Relaxed structures: amorphous SiO2/HfO2 with an oxide layer of 50% Ho and 50% Tc

Each slab has the added oxide between SiO2 below and HfO2 above. Learned potentials melted, quenched and relaxed it. DFT then relaxed only its middle, for up to 12 steps.

A slab (Hf24Ho4O116Si24Tc4), relaxed in r2SCAN:
172
Lattice="10.5 0 0 0 10.5 0 0 0 31" pbc="T T F"
O 0.84 8.941 5.326
O 9.098 7.178 5.568
O 5.346 7.885 5.645
O 3.725 9.862 5.589
O 8.989 4.465 5.83
O 6.382 10.398 5.78
O 1.665 0.791 5.893
O 8.192 1.866 5.986
O 4.191 5.452 6.021
O 6.791 5.821 6.046
Si 2.143 9.735 6.03
O 2.261 3.598 6.057
Si 9.937 8.491 6.105
Si 5.168 9.394 6.213
O 8.937 9.77 6.194
Si 8.383 5.905 6.315
Si 5.375 6.476 6.444
Si 7.77 0.373 6.494
Si 1.586 2.216 6.655
Si 9.028 3.075 6.682
Si 2.922 4.879 6.849
O 0.037 2.566 6.861
O 1.899 6.135 7.088
O 2.336 8.826 7.391
O 10.449 7.977 7.559
O 5.347 9.317 7.841
O 8.534 5.994 7.94
Si 1.474 7.513 7.868
O 2.355 1.893 8.041
O 5.153 6.781 8.041
O 7.542 0.557 8.089
O 8.458 3.424 8.18
O 3.437 4.273 8.28
Si 5.214 8.133 8.956
Si 2.932 2.97 9.095
Si 8.52 4.809 9.05
O 1.382 7.365 9.497
Si 7.297 0.932 9.641
O 3.868 8.318 9.813
O 9.877 4.514 9.913
O 4.119 2.361 9.966
O 7.294 5.154 10.021
O 5.838 0.313 10.095
O 7.286 2.434 10.116
O 1.764 3.451 10.096
O 6.431 8.149 10.052
O 8.467 0.077 10.423
Si 0.293 3.438 10.701
O 0.295 9.549 10.751
Si 4.675 1.136 10.852
O 10.391 1.865 10.906
Si 0.956 8.056 10.901
O 3.433 0.103 11.113
Si 9.856 0.32 11.142
Si 3.637 9.002 11.266
Si 7.011 5.209 11.608
O 10.476 7.037 11.737
Si 6.334 8.049 11.701
O 2.281 8.301 11.821
O 6.106 6.473 11.976
O 0.426 4.282 12.141
O 4.934 8.744 12.186
O 5.201 1.627 12.29
O 6.189 4.015 12.264
O 8.472 5.365 12.298
Si 10.013 5.677 12.525
O 7.564 8.55 12.611
O 9.688 0.2 12.81
O 7.854 2.065 12.773
Si 6.314 2.582 12.956
Si 8.966 1.423 13.728
O 10.325 5.73 14.085
Ho 8.957 8.941 14.107
O 10.086 2.426 14.21
Ho 1.008 3.923 14.346
O 4.065 0.086 14.412
O 6.041 2.622 14.538
O 2.833 2.595 14.602
O 0.744 8.313 14.555
O 8.256 0.542 14.916
O 2.237 5.827 15.111
O 6.614 5.687 15.285
Tc 3.433 1.203 15.482
Tc 1.846 7.441 15.56
O 3.293 8.25 15.591
O 8.789 8.563 16.218
O 2.146 0.46 16.305
Ho 6.823 1.869 16.274
O 0.95 3.025 16.55
O 8.711 3.121 16.57
O 4.625 1.603 16.701
Tc 7.092 5.644 16.882
O 8.757 5.799 16.899
O 1.212 7.401 17.185
O 9.878 0.9 17.326
Tc 10.086 2.708 17.52
O 6.509 4.071 17.59
O 6.389 7.044 17.679
Hf 8.822 9.68 17.709
O 7.09 0.204 17.776
O 10.278 4.237 18.527
O 10.397 9.33 19.209
O 0.028 1.992 19.41
Ho 1.342 7.457 19.416
O 7.899 8.873 19.447
O 5.318 2.062 19.503
O 7.844 2.204 19.513
O 2.297 5.435 19.538
O 2.55 9.259 19.517
O 2.491 2.055 19.594
O 5.183 5.575 19.566
O 7.734 5.558 19.584
O 5.352 9.063 19.57
Hf 6.42 0.343 19.734
Hf 6.395 3.837 19.81
Hf 6.373 7.279 19.844
Hf 1.276 0.317 19.896
Hf 1.313 3.722 19.906
O 10.161 7.17 20.78
Hf 9.077 2.072 21.04
Hf 3.775 5.597 21.047
Hf 9.152 9.012 21.01
Hf 3.925 2.056 21.076
Hf 8.985 5.557 21.106
Hf 3.885 9.064 21.065
O 10.237 3.9 21.177
O 4.977 0.327 21.306
O 10.268 0.298 21.284
O 4.959 3.817 21.297
O 4.977 7.306 21.342
O 7.731 0.285 21.378
O 2.473 7.348 21.44
O 2.444 0.327 21.546
O 7.679 3.799 21.521
O 7.705 7.336 21.525
O 2.46 3.804 21.566
O 3.592 2.064 23.181
O 8.84 2.075 23.173
O 3.593 5.57 23.18
O 8.843 5.561 23.173
O 3.59 9.066 23.181
O 8.838 9.063 23.172
O 1.066 2.068 23.367
O 6.314 2.068 23.368
O 1.069 5.569 23.372
O 6.317 5.567 23.366
O 1.064 9.068 23.367
O 6.312 9.068 23.369
Hf 2.183 0.318 23.663
Hf 7.429 0.318 23.656
Hf 2.186 3.817 23.664
Hf 7.437 3.817 23.659
Hf 2.185 7.319 23.665
Hf 7.432 7.318 23.655
Hf 4.851 2.066 24.763
Hf 10.098 2.067 24.757
Hf 4.854 5.566 24.761
Hf 10.098 5.565 24.759
Hf 4.848 9.066 24.764
Hf 10.096 9.066 24.756
O 3.557 0.316 25.135
O 8.806 0.319 25.121
O 3.562 3.819 25.133
O 8.809 3.819 25.134
O 3.56 7.319 25.137
O 8.808 7.314 25.125
O 0.747 0.317 25.185
O 6 0.317 25.188
O 0.751 3.815 25.187
O 6.004 3.816 25.186
O 0.748 7.318 25.189
O 6.002 7.316 25.185

A slab (Hf24Ho4O116Si24Tc4), relaxed in r2SCAN:
172
Lattice="10.5 0 0 0 10.5 0 0 0 31" pbc="T T F"
O 9.739 0.756 5.373
O 1.187 9.284 5.502
O 9.006 8.667 5.7
O 8.738 3.546 5.799
O 8.251 6.157 5.784
Si 10.173 9.781 5.959
O 3.973 8.956 6.102
O 6.047 0.08 6.218
O 2.245 6.961 6.159
Si 9.345 2.083 6.283
O 5.645 2.652 6.309
O 3.972 4.904 6.308
O 6.487 8.022 6.371
Si 2.411 8.58 6.374
Si 8.047 7.609 6.497
Si 8.325 4.835 6.721
O 3.032 2.526 6.827
Si 5.438 9.182 6.777
O 0.265 2.458 6.949
Si 4.377 3.445 6.941
Si 6.451 1.424 7.021
O 8.058 1.578 7.143
Si 2.793 5.747 7.088
Si 1.647 2.975 7.582
O 1.712 4.614 7.559
O 6.914 4.845 7.568
O 10.213 9.863 7.58
O 9.506 5.06 7.834
O 2.159 9.079 7.91
O 8.411 7.379 8.106
O 3.34 6.514 8.4
O 5.422 9.258 8.42
O 4.755 3.789 8.501
O 0.404 7.352 8.503
Si 0.667 8.96 8.524
O 5.941 1.275 8.554
Si 9.608 6.411 8.732
Si 6.05 4.673 8.949
O 1.731 2.239 9.011
Si 5.76 10.453 9.447
O 5.557 6.033 9.639
Si 3.979 6.354 9.886
O 9.881 3.12 10.031
O 7.179 3.962 9.962
O 0.385 9.306 10.055
O 7.206 10.226 10.133
O 9.284 6.307 10.292
Si 0.825 2.393 10.361
O 4.682 0.197 10.642
Si 8.453 3.406 10.826
O 3.396 5.118 10.75
O 3.808 7.691 10.799
O 0.483 1.054 11.158
O 7.995 1.978 11.448
O 1.844 3.058 11.392
O 0.936 5.396 11.351
Si 0.032 10.062 11.422
Si 7.678 0.388 11.532
Si 9.915 5.764 11.675
Si 2.258 4.554 11.761
O 8.998 10.063 11.931
O 8.931 4.487 11.999
Si 4.841 0.202 12.265
Si 3.824 7.787 12.429
O 6.458 0.149 12.581
O 0.837 9.346 12.612
O 10.1 6.927 12.813
O 4.098 9.342 12.876
O 4.866 6.815 13.136
O 2.351 7.348 13.051
O 4.15 1.307 13.169
O 2.66 4.554 13.299
Si 0.823 7.896 13.332
O 6.843 3.118 13.707
Ho 4.002 5.531 14.524
O 1.65 1.547 14.637
O 0.678 8.132 14.912
Ho 3.568 0.398 15.018
O 10.384 3.421 15.202
Tc 6.509 2.834 15.308
O 5.586 1.416 15.419
O 8.085 5.108 15.441
O 7.232 7.79 15.534
Tc 1.277 2.727 15.831
O 5.004 9.352 15.84
O 5.386 4.125 15.88
O 2.386 4.069 16.11
O 0.242 5.792 16.133
O 3.342 6.771 16.087
O 7.925 2.393 16.191
Hf 1.823 7.847 16.498
Tc 6.402 8.733 16.638
Tc 9.202 5.349 16.689
O 3.252 1.768 16.766
O 2.354 9.774 16.784
O 7.385 10.049 17.132
O 0.71 1.996 17.329
Ho 4.008 3.635 17.735
O 9.183 3.951 17.705
O 8.681 6.677 17.713
O 5.861 7.752 17.983
O 1.179 7.316 18.227
Hf 2.259 0.622 18.288
O 5.98 2.603 18.394
Ho 8.037 1.95 18.461
O 0.648 0.029 19.268
O 3.33 2.324 19.345
O 3.282 4.972 19.425
O 3.804 10.312 19.382
O 6.952 0.465 19.624
O 6.961 5.391 19.554
O 0.06 5.27 19.685
Hf 8.868 6.522 19.813
O 3.664 7.556 19.773
Hf 5.114 1.371 19.852
Hf 1.815 6.637 19.942
Hf 5.544 6.92 20.049
O 7.418 7.938 20.142
O 8.577 3.032 20.421
O 10.074 7.896 20.37
O 1.442 2.849 21.039
Hf 0.279 9.659 21.04
O 5.224 2.996 21.08
Hf 3.177 3.798 21.062
Hf 10.366 3.953 21.142
Hf 6.916 4.17 21.131
Hf 3.525 9.225 21.146
Hf 7.06 9.634 21.147
O 1.81 8.178 21.276
O 5.38 8.345 21.426
O 5.287 0.297 21.599
O 1.823 5.335 21.626
O 8.704 5.418 21.599
O 5.392 5.566 21.588
O 8.891 10.427 21.576
O 1.985 0.139 21.656
O 0.051 4.252 23.248
O 0.066 9.502 23.246
O 3.585 9.504 23.244
O 7.075 9.501 23.249
O 7.064 4.25 23.254
O 3.575 4.253 23.251
O 0.066 1.53 23.439
O 3.571 1.531 23.437
O 7.069 1.531 23.446
O 0.068 6.778 23.446
O 3.573 6.779 23.447
O 7.069 6.781 23.452
Hf 1.82 0.421 23.724
Hf 5.322 0.417 23.727
Hf 8.817 0.416 23.73
Hf 1.818 5.672 23.731
Hf 5.321 5.666 23.74
Hf 8.815 5.665 23.737
Hf 0.062 3.003 24.831
Hf 3.567 3.002 24.832
Hf 7.065 3.003 24.839
Hf 0.071 8.255 24.832
Hf 3.576 8.257 24.831
Hf 7.074 8.257 24.838
O 1.816 1.862 25.249
O 1.81 4.302 25.198
O 5.315 4.3 25.216
O 8.809 4.3 25.215
O 1.826 9.555 25.195
O 5.326 9.553 25.207
O 8.822 9.552 25.209
O 5.313 1.857 25.255
O 8.818 1.857 25.257
O 1.822 7.115 25.255
O 5.321 7.111 25.263
O 8.824 7.11 25.261

A slab (Hf24Ho4O116Si24Tc4), relaxed in r2SCAN:
172
Lattice="10.5 0 0 0 10.5 0 0 0 31" pbc="T T F"
O 8.508 2.124 5.432
O 8 7.351 5.442
O 0.157 7.94 5.399
O 2.84 7.321 5.482
O 0.565 1.267 5.586
O 5.411 6.386 5.647
O 2.162 9.77 5.596
O 5.884 2.443 5.671
O 3.276 1.653 5.802
O 7.429 4.682 5.8
O 9.048 9.944 5.797
Si 1.643 8.293 5.979
Si 9.2 8.319 6.048
Si 9.534 1 6.064
Si 7.337 3.072 6.105
Si 6.974 6.236 6.118
Si 1.981 0.748 6.211
Si 3.934 6.487 6.341
Si 4.66 1.943 6.621
O 3.195 5.057 6.566
O 4.979 0.571 7.437
O 1.437 8.235 7.576
O 9.583 1.3 7.668
O 7.467 2.858 7.713
O 4.41 3.12 7.71
O 7.012 6.582 7.719
O 9.196 7.953 7.651
O 4.149 7.168 7.783
O 1.915 0.639 7.857
Si 3.121 4.091 7.854
O 1.792 3.168 7.986
O 7.395 0.229 8.283
Si 8.22 1.629 8.471
Si 5.835 0.018 8.69
Si 8.152 7.243 8.68
Si 1.863 1.843 8.948
O 5.362 9.023 9.059
O 3.124 4.948 9.205
Si 4.309 7.813 9.243
Si 1.415 8.291 9.159
O 8.669 6.026 9.626
O 0.902 6.861 9.74
O 7.704 8.393 9.734
O 2.928 8.52 9.697
O 3.206 1.894 9.888
O 0.472 9.403 9.877
O 5.774 0.94 10.012
O 0.672 1.802 10.029
O 8.47 2.139 9.959
O 4.637 6.625 10.355
Si 3.633 5.345 10.676
Si 8.625 5.773 11.238
O 4.192 3.952 11.343
Si 0.982 6.585 11.344
Si 7.719 8.608 11.344
Si 3.57 2.422 11.397
Si 8.38 2.698 11.469
O 8.018 4.291 11.546
Si 0.187 9.375 11.489
Si 6.047 0.773 11.595
O 2.386 5.825 11.618
Si 0.723 1.767 11.66
O 10.166 5.744 11.776
O 9.096 9.344 11.768
O 6.537 9.683 11.814
O 7.783 7.045 11.898
O 4.615 1.391 12.144
O 7.213 1.779 12.146
O 0.904 8.041 12.089
O 0.763 0.221 12.162
O 2.114 2.46 12.159
O 9.844 2.468 12.155
O 4.015 8.463 12.908
Tc 4.723 8.704 14.402
O 6.014 7.622 14.543
O 5.299 10.352 14.543
O 1.461 2.461 15.23
O 7.325 2.546 15.823
O 3.611 8.399 15.751
O 3.614 1.093 16.353
O 9.43 4.296 16.369
Ho 5.952 0.89 16.473
O 7.019 9.388 16.524
Tc 1.964 1.575 16.56
O 0.953 0.168 16.766
Tc 8.094 3.541 17.036
O 7.935 10.411 17.132
O 3.984 5.342 17.375
O 6.977 4.724 17.572
Ho 3.556 7.349 17.75
O 1.825 2.514 17.991
O 5.385 2.538 18.076
O 8.6 2.514 18.349
O 5.617 0.109 18.509
Ho 0.038 9.406 18.468
O 5.471 7.8 18.608
O 1.655 8.006 18.567
Hf 7.062 9.087 18.592
O 8.839 8.069 18.668
Hf 4.874 4.409 18.762
Tc 5.367 1.496 19.757
O 7.77 0.065 19.974
O 0.019 0.703 19.996
O 3.685 1.056 19.956
O 6.171 5.342 20.029
O 3.515 6.217 20.015
O 3.559 3.649 20.134
O 0.103 6.147 20.322
Ho 1.77 2.241 20.373
O 6.767 2.627 20.412
O 10.354 3.322 20.366
Hf 8.829 1.912 20.547
O 0.11 8.672 20.509
O 3.571 8.679 20.465
Hf 8.989 7.347 20.632
Hf 1.818 7.367 20.629
O 7.043 8.187 20.573
Hf 5.183 7.272 20.704
O 5.496 0.472 21.551
O 8.519 5.726 21.718
Hf 6.795 4.421 21.815
Hf 10.463 4.701 21.804
O 1.917 0.625 21.884
Hf 3.502 4.705 21.894
Hf 7.176 9.847 21.869
Hf 3.658 10.029 21.895
Hf 0.174 10.087 21.932
O 1.821 5.873 22.045
O 8.878 0.639 22.146
O 8.637 3.271 22.231
O 5.181 5.905 22.206
O 1.763 3.378 22.269
O 8.868 8.546 22.32
O 1.8 8.612 22.344
O 5.164 3.349 22.381
O 5.295 8.617 22.367
O 0.017 4.484 23.978
O 3.518 4.483 23.983
O 7.015 4.489 23.98
O 0.013 9.734 23.979
O 3.519 9.731 23.982
O 7.016 9.738 23.979
O 0.017 1.957 24.175
O 3.516 1.954 24.175
O 7.016 1.961 24.173
O 0.016 7.206 24.169
O 3.516 7.204 24.176
O 7.016 7.211 24.179
Hf 1.767 3.071 24.464
Hf 5.265 3.074 24.464
Hf 8.767 3.075 24.461
Hf 1.767 8.32 24.461
Hf 5.265 8.323 24.466
Hf 8.767 8.325 24.462
Hf 0.015 0.486 25.564
Hf 3.515 0.484 25.566
Hf 7.016 0.488 25.563
Hf 0.015 5.737 25.562
Hf 3.515 5.734 25.568
Hf 7.015 5.738 25.567
O 1.766 4.441 25.936
O 5.267 4.442 25.939
O 8.766 4.443 25.935
O 1.764 9.69 25.933
O 5.267 9.692 25.939
O 8.766 9.693 25.937
O 1.766 1.632 25.994
O 5.265 1.634 25.99
O 8.765 1.635 25.988
O 1.763 6.883 25.99
O 5.264 6.884 25.994
O 8.769 6.885 25.989

A slab (Hf24Ho4O116Si24Tc4), relaxed in r2SCAN:
172
Lattice="10.5 0 0 0 10.5 0 0 0 31" pbc="T T F"
O 2.934 7.616 5.163
O 2.021 5.082 5.317
O 2.283 10.496 5.531
O 10.009 3.853 5.682
O 4.697 5.555 5.721
Si 3.159 6.142 5.847
O 1.854 2.555 5.936
O 7.084 4.106 5.938
Si 2.674 8.983 6.045
Si 1.091 3.98 6.115
O 6.705 0.15 6.295
Si 2.622 1.268 6.515
O 4.266 1.364 6.503
Si 8.585 3.684 6.528
O 9.384 10.019 6.492
Si 6.032 5.204 6.611
O 4.204 9.258 6.622
Si 5.177 0.056 6.902
O 8.49 2.088 6.872
O 6.965 6.523 6.865
O 1.292 8.655 6.876
Si 8.154 0.487 7.023
O 9.471 7.399 7.095
Si 10.236 8.835 7.288
O 2.877 6.383 7.434
O 1.141 4.42 7.681
O 8.774 4.814 7.709
Si 8.352 6.4 7.727
O 2.164 1.002 8.075
O 5.543 4.683 8.085
Si 2.068 5.465 8.498
O 5.476 10.496 8.465
O 8.065 0.122 8.601
O 6.718 2.379 8.831
O 4.266 2.373 8.886
O 10.206 9.215 8.868
Si 5.482 3.408 9.093
Si 6.692 0.793 9.215
O 8.398 7.069 9.238
Si 2.819 1.855 9.301
O 2.982 4.392 9.408
O 2.048 3.288 9.71
O 1.417 6.371 9.669
Si 9.279 8.294 9.945
O 2.83 0.873 10.567
O 5.549 3.908 10.612
O 6.722 0.666 10.809
O 8.217 9.085 10.875
O 10.291 7.709 11.066
Si 1.018 6.696 11.222
O 9.328 0.768 11.707
Si 7.93 10.453 11.676
O 3.437 2.962 12.031
Si 2.848 1.449 12.091
Si 4.909 3.653 12.068
O 0.584 5.406 12.096
O 2.205 7.423 12.103
O 1.323 1.423 12.567
O 9.83 3.162 12.558
O 4.714 5.099 12.713
Si 10.222 1.59 12.787
O 3.868 0.606 13.02
O 5.866 2.715 12.975
O 7.224 10.399 13.128
Si 10.205 4.597 13.185
O 8.882 5.441 13.61
Hf 5.66 0.939 13.746
Si 2.651 7.536 13.651
O 4.208 7.238 13.945
Si 4.804 5.724 14.191
O 2.497 9.137 14.214
O 9.937 1.117 14.277
O 0.545 4.224 14.583
O 6.359 5.744 14.621
O 1.688 6.789 14.695
Si 7.907 5.315 14.932
O 3.749 4.985 15.191
O 5.515 9.774 15.22
O 7.981 3.719 15.337
O 5.953 1.591 15.691
Ho 9.998 2.447 15.863
Hf 1.856 5.14 15.857
Tc 2.194 9.495 15.95
O 8.456 6.209 16.144
O 7.959 9.05 16.072
O 2.425 0.653 16.186
O 0.574 9.113 16.321
Tc 6.759 10.238 16.371
O 8.042 1.085 16.73
Hf 6.901 2.97 16.951
O 1.202 3.55 17.125
O 3.154 8.717 17.111
O 5.773 4.567 17.178
O 0.61 6.07 17.187
Ho 9.457 7.693 17.242
O 0.223 1.124 17.486
O 6.09 7.366 17.504
O 8.863 3.332 17.727
O 6.086 9.991 17.878
O 3.729 5.752 18.031
Tc 5.532 6.034 18.304
Hf 10.391 4.564 18.39
Hf 1.786 1.723 18.617
O 8.864 9.325 18.679
Ho 9.021 1.28 18.796
O 6.438 2.249 18.827
O 3.656 0.827 18.904
O 9.325 6.351 19.128
O 3.079 3.327 19.206
O 6.887 5.286 19.327
O 0.324 2.519 19.733
O 2.107 7.309 19.834
Hf 4.697 2.284 19.856
O 1.092 4.901 19.912
Ho 3.215 9.285 19.873
O 1.443 0.157 20.008
Hf 3.127 5.327 19.992
O 4.796 6.823 20.019
O 9.04 3.95 20.313
Tc 8.278 5.546 20.475
Hf 8.63 9.098 20.606
O 7.504 7.371 20.658
O 9.024 0.528 20.775
O 4.762 4.212 20.874
O 5.061 9.563 20.976
O 10.389 8.873 21.442
Hf 1.098 7.264 21.527
Hf 0.44 3.779 21.591
Hf 0.371 0.612 21.715
O 4.542 1.666 21.744
Hf 5.758 7.798 21.673
O 1.816 2.225 21.922
O 2.289 5.528 21.897
O 9.853 5.783 21.879
O 7.337 5.044 22.029
O 2.656 8.668 21.968
O 7.263 9.519 22.109
O 9.78 2.299 22.329
Hf 5.647 0.295 22.767
Hf 5.538 4.2 22.767
O 4.768 6.225 22.835
O 6.611 2.499 23.044
O 7.114 7.336 23.268
O 1.566 0.173 23.46
O 5.093 8.865 23.462
O 9.577 0.148 23.584
O 1.202 4.029 23.586
O 1.42 7.289 23.6
Hf 2.778 2.037 23.722
Hf 8.416 5.717 23.84
O 9.463 7.507 23.838
Hf 8.383 1.894 23.875
O 3.826 3.855 23.875
Hf 2.72 5.649 23.9
Hf 3.009 9.073 23.909
O 4.005 0.497 24.147
O 9.072 3.812 24.079
O 7.076 0.31 24.243
Hf 8.079 9.016 24.245
O 6.507 5.229 24.62
Hf 5.634 7.093 24.699
O 3.639 7.24 24.96
Hf 0.385 0.246 25.173
Hf 0.209 3.861 25.28
Hf 0.323 7.399 25.299
O 1.597 2.078 25.385
O 1.678 9.125 25.539
O 9.593 1.896 25.567
O 1.589 5.504 25.608
O 9.613 5.687 25.62
O 6.909 8.22 25.65
O 9.651 9.157 25.724

A slab (Hf24Ho4O116Si24Tc4), relaxed in r2SCAN:
172
Lattice="10.5 0 0 0 10.5 0 0 0 31" pbc="T T F"
O 0.076 7.246 5.233
O 2.615 6.814 5.409
O 3.907 4.44 5.813
O 7.717 6.801 5.762
O 5.443 2.107 5.9
O 1.752 9.341 5.875
O 6.523 4.466 5.951
Si 1.427 7.761 5.985
O 3.986 0.092 6.059
O 5.176 6.732 6.051
Si 3.738 6.014 6.241
Si 9.23 7.217 6.162
O 6.92 10.473 6.245
O 9.103 8.836 6.348
Si 5.208 3.607 6.377
Si 6.545 5.991 6.518
Si 5.449 0.635 6.579
Si 2.524 10.424 6.807
O 1.488 1.186 7.032
Si 8.323 10.082 7.016
O 9.348 0.839 7.218
O 10.342 3.313 7.247
O 9.539 5.99 7.206
O 1.266 7.563 7.601
Si 0.108 1.765 7.727
O 3.376 6.123 7.826
O 5.057 3.62 7.993
Si 10.142 4.735 8.027
O 5.37 0.556 8.198
O 6.45 5.825 8.169
O 2.964 9.984 8.325
O 7.96 9.428 8.442
O 1.083 5.178 8.637
Si 2.001 6.512 8.597
Si 5.653 4.68 9.056
Si 4.172 0.146 9.204
O 0.336 1.705 9.285
O 9.27 4.611 9.391
O 4.512 5.265 10.002
Si 7.98 9.886 10.008
O 6.683 3.959 10.068
O 4.854 9.459 10.075
O 2.139 6.853 10.18
O 3.421 1.061 10.326
O 7.245 0.775 10.469
O 9.582 10.216 10.513
Si 10.326 1.252 10.713
O 9.678 7.011 10.694
Si 9.604 5.406 10.795
O 7.25 8.746 10.923
O 9.211 2.236 11.283
O 0.583 4.915 11.35
Si 5.612 8.773 11.303
Si 2.465 0.459 11.53
Si 4.589 5.771 11.531
O 5.02 7.308 11.509
O 1.933 9.478 11.518
Si 6.984 4.204 11.643
Si 1.749 6.039 11.602
O 1.105 1.349 11.673
Si 7.837 1.544 11.81
O 8.399 4.952 11.82
Ho 10.475 8.483 11.99
O 3.154 5.42 12.151
O 5.773 5.016 12.338
O 6.92 2.741 12.35
O 1.221 7.027 12.736
O 5.505 9.504 12.733
O 3.381 0.811 12.9
O 8.234 0.526 12.972
O 9.066 8.276 13.788
Ho 7.197 9.583 13.974
O 0.386 1.326 14.332
Tc 3.969 0.285 14.514
O 5.645 0.511 14.93
O 3.507 9.239 14.906
Si 9.114 7.722 15.303
O 10.268 3.894 15.455
O 8.877 6.107 15.491
O 3.643 6.303 15.543
O 3.176 1.297 15.564
Tc 10.231 2.087 15.663
O 7.749 8.479 15.929
O 8.61 1.552 15.956
O 10.391 8.176 16.169
Si 9.496 4.993 16.485
O 0.649 1.698 17.005
Tc 3.695 6.827 17.12
O 8.527 4.09 17.42
O 2.483 8.052 17.406
O 0.02 5.674 17.545
O 5.262 7.408 17.459
Hf 7.61 9.038 17.904
Hf 0.389 7.686 18.048
Ho 7.736 1.92 18.126
O 3.167 5.495 18.123
O 8.985 10.469 18.145
O 6.329 0.128 18.159
O 9.031 7.716 18.61
Ho 9.344 4.73 19.501
O 9.24 2.417 19.568
O 0.81 9.253 19.57
O 6.897 8.598 19.716
O 6.98 3.576 19.834
O 1.061 6.683 19.797
O 0.893 4.09 19.862
O 4.093 9.121 19.915
Hf 9.72 0.244 20.022
O 4.126 1.164 19.965
O 4.459 3.963 19.99
O 7.344 5.974 20.043
O 0.974 1.262 20.084
Hf 2.511 5.195 20.229
O 4.559 6.316 20.152
Hf 5.798 10.373 20.208
O 7.66 0.758 20.276
Hf 2.498 10.406 20.351
Tc 5.893 5.049 20.607
O 9.367 9.103 21.278
Hf 0.617 2.783 21.432
Hf 7.737 7.813 21.407
Hf 0.609 7.86 21.406
Hf 4.147 2.488 21.51
Hf 7.873 2.455 21.45
Hf 4.23 7.904 21.518
O 9.357 3.863 21.616
O 2.512 3.744 21.68
O 9.459 6.638 21.84
O 2.357 8.989 21.757
O 9.569 1.286 21.947
O 5.911 1.399 21.891
O 2.514 6.455 21.873
O 5.912 9.067 21.86
O 2.597 1.185 21.992
O 6.014 6.497 21.977
O 5.935 4.037 22.05
O 0.73 2.425 23.609
O 4.221 2.424 23.608
O 7.727 2.42 23.606
O 0.733 7.672 23.59
O 4.216 7.673 23.591
O 7.726 7.666 23.588
O 0.728 5.143 23.801
O 4.228 5.144 23.802
O 7.728 5.138 23.792
O 0.731 10.397 23.791
O 4.226 10.397 23.792
O 7.728 10.393 23.785
Hf 2.478 1.016 24.089
Hf 5.979 1.01 24.084
Hf 9.48 1.01 24.084
Hf 2.478 6.26 24.08
Hf 5.979 6.254 24.075
Hf 9.478 6.254 24.075
Hf 0.728 3.673 25.196
Hf 4.228 3.674 25.195
Hf 7.728 3.671 25.192
Hf 0.73 8.92 25.176
Hf 4.226 8.922 25.177
Hf 7.729 8.919 25.171
O 5.976 7.626 25.542
O 9.479 7.623 25.543
O 2.477 2.378 25.571
O 5.978 2.375 25.561
O 9.478 2.373 25.564
O 2.478 4.822 25.614
O 5.981 4.82 25.614
O 9.474 4.818 25.613
O 2.477 7.627 25.555
O 2.478 10.07 25.608
O 5.98 10.066 25.603
O 9.477 10.063 25.601
